Relaxed structures from a DFT study of the aqueous cleavage of the Si-C bond of Si(OH)3-CH=CH2 (a cluster model of a low-k film, as made or after a plasma) by HF; 3 further explicit waters

They can include metastable forms and fragments. Learned potentials proposed many of the starting structures.

The reactants' complex (2 C, 1 F, 13 H, 6 O and 1 Si atoms, singlet), relaxed in B3LYP-D4 in a continuum of water:
23
pbc="F F F"
C 0.967 3.772 -0.29
C 0.042 3.019 0.328
Si -0.149 1.206 0.071
O 0.314 0.327 1.395
O -1.72 0.88 -0.191
O 0.832 0.663 -1.149
F -2.49 -1.42 -1.182
O -0.762 -2.098 2.166
O 1.381 -2.04 -1.424
O -0.889 -2.927 -0.353
H 1.678 3.344 -1.005
H 1.054 4.85 -0.11
H -0.642 3.511 1.034
H 1.219 0.43 1.73
H -2.016 0.006 -0.56
H 0.785 1.096 -2.015
H -1.728 -2.164 -0.798
H -0.125 -2.555 2.737
H -0.359 -1.218 1.979
H 2.171 -2.254 -0.904
H 1.269 -1.065 -1.333
H -0.822 -2.711 0.623
H -0.009 -2.652 -0.747

The products' complex (2 C, 1 F, 13 H, 6 O and 1 Si atoms, singlet), relaxed in B3LYP-D4 in a continuum of water:
23
pbc="F F F"
C 0.736 0.134 -1.956
C -0.224 -0.701 -2.37
Si -1.057 0.76 1.754
O -2.161 1.735 1.082
O 0.435 1.374 1.619
O -1.19 -0.766 1.223
F -1.474 0.76 3.318
O 0.965 -2.281 0.568
O -2.07 1.986 -1.59
O 2.523 -0.272 1.655
H 0.906 0.332 -0.894
H 1.391 0.652 -2.665
H -0.878 -1.217 -1.66
H -2.138 1.855 0.093
H 1.235 0.778 1.679
H -0.401 -1.322 1.004
H -0.393 -0.9 -3.433
H 0.981 -3.192 0.9
H 1.044 -2.354 -0.398
H -1.767 2.863 -1.875
H -1.376 1.373 -1.898
H 2.09 -1.082 1.299
H 2.825 -0.513 2.545

An intermediate (2 C, 1 F, 13 H, 6 O and 1 Si atoms, singlet), relaxed in B3LYP-D4 in a continuum of water:
23
pbc="F F F"
C -0.744 -1.338 -1.207
C 0.572 -1.424 -0.901
Si -0.405 -0.122 0.9
O 1.038 0.52 1.143
O -1.603 0.834 0.493
O -0.827 -1.287 1.899
F -1.043 2.76 -0.866
O 0.945 -2.957 2.819
O -0.621 1.773 -3.299
O 1.461 2.733 -0.142
H -1.11 -0.579 -1.902
H -1.472 -2.05 -0.805
H 0.957 -2.218 -0.252
H 0.661 -3.882 2.745
H -1.405 1.688 -0.098
H -0.153 -1.938 2.276
H 0.527 2.889 -0.453
H -0.809 2.134 -2.397
H 1.135 -2.829 3.763
H -1.355 1.168 -3.48
H 1.3 -0.744 -1.351
H 1.278 1.391 0.671
H 1.67 3.478 0.444

An intermediate (2 C, 1 F, 13 H, 6 O and 1 Si atoms, singlet), relaxed in B3LYP-D4 in a continuum of water:
23
pbc="F F F"
C -2.087 0.43 0.107
C -1.564 -0.78 -0.158
Si -0.043 -1.144 -1.209
O 1.497 -1.118 -0.444
O 0.282 0.506 -1.729
O -0.268 -1.614 -2.816
F -0.129 -2.856 -0.742
O -0.132 0.315 2.779
O 1.197 2.519 -0.311
O 1.95 0.702 1.286
H -1.636 1.351 -0.276
H -2.99 0.552 0.718
H -2.087 -1.645 0.273
H 1.711 -1.977 -0.05
H -0.334 0.814 -2.408
H -0.472 -2.556 -2.903
H -0.776 0.061 2.09
H 1.835 -0.06 0.597
H -0.078 -0.452 3.372
H 0.456 3.046 0.028
H 0.784 1.807 -0.894
H 1.691 1.543 0.738
H 1.19 0.558 1.95
